Relaxed structures: InAs0.875Sb0.125/AlSb on GaSb(001)

Each layer is strained to the substrate's lattice, and an alloy is one quasirandom cell.

A superlattice of the two layers (Al24As21In24Sb27), relaxed in r2SCAN:
96
Lattice="8.6394 0 0 0 8.6394 0 0 0 37.1738" pbc="T T T"
In 0.097 4.325 0.711
In 4.216 4.316 0.718
In 4.32 0 0.815
In 0.004 8.637 0.809
As 2.156 4.324 2.342
Sb 6.477 4.326 2.318
As 2.162 8.636 2.341
As 6.481 8.637 2.341
In 6.471 2.081 3.942
In 2.167 2.157 3.866
In 2.162 6.484 3.882
In 6.477 6.564 3.958
As 0.017 2.147 5.399
As 4.301 2.147 5.439
As 0.018 6.493 5.441
As 4.302 6.493 5.448
In 0.012 0.022 6.944
In 0.001 4.298 6.925
In 4.309 0.003 6.979
In 4.321 4.318 6.959
As 2.143 0.023 8.47
As 6.497 0.021 8.473
As 2.144 4.297 8.471
As 6.498 4.297 8.471
In 2.078 6.491 9.937
In 2.156 2.146 10.024
In 6.484 2.16 10.044
In 6.571 6.478 9.96
As 0.014 2.143 11.564
As 4.306 2.132 11.564
As 0.019 6.502 11.563
Sb 4.31 6.494 11.572
In 0.005 0.007 13.136
In 4.222 4.219 13.143
In 0.084 4.32 13.05
In 4.321 0.086 13.228
As 2.138 0.019 14.71
As 6.505 0.023 14.715
As 2.128 4.302 14.715
Sb 6.499 4.305 14.713
In 2.158 6.486 16.223
In 6.503 2.076 16.35
In 2.133 2.156 16.261
In 6.479 6.571 16.31
As 4.296 2.144 17.818
As 0.022 6.497 17.817
As 4.296 6.498 17.812
As 0.023 2.143 17.867
Al 4.295 0 19.126
Al 0.003 4.33 19.112
Al 4.316 4.322 19.094
Al 0.024 8.629 19.144
Sb 6.474 4.324 20.65
Sb 2.164 4.324 20.659
Sb 2.164 8.636 20.702
Sb 6.474 8.636 20.655
Al 2.161 2.169 22.221
Al 6.478 2.161 22.204
Al 2.163 6.471 22.228
Al 6.475 6.479 22.211
Sb 4.324 2.163 23.769
Sb 8.635 2.163 23.766
Sb 4.324 6.476 23.776
Sb 8.635 6.477 23.769
Al 4.321 0.002 25.323
Al 8.638 0.001 25.32
Al 4.322 4.318 25.327
Al 8.637 4.319 25.323
Sb 2.159 0 26.876
Sb 6.48 0 26.877
Sb 2.159 4.319 26.876
Sb 6.48 4.319 26.877
Al 2.159 2.161 28.432
Al 6.48 2.162 28.429
Al 2.159 6.478 28.431
Al 6.48 6.477 28.428
Sb 4.322 2.164 29.983
Sb 8.636 2.163 29.986
Sb 4.322 6.475 29.982
Sb 8.636 6.475 29.982
Al 4.329 0 31.527
Al 0 4.32 31.546
Al 4.32 4.319 31.545
Al 8.63 8.638 31.529
Sb 2.16 4.321 33.103
Sb 6.479 4.321 33.106
Sb 2.16 8.637 33.054
Sb 6.478 8.637 33.099
Al 2.16 2.134 34.628
Al 2.169 6.505 34.633
Al 6.48 2.158 34.661
Al 6.471 6.481 34.667
Sb 0.017 2.133 36.18
Sb 4.303 2.13 36.177
Sb 0.017 6.509 36.173
Sb 4.303 6.505 36.189
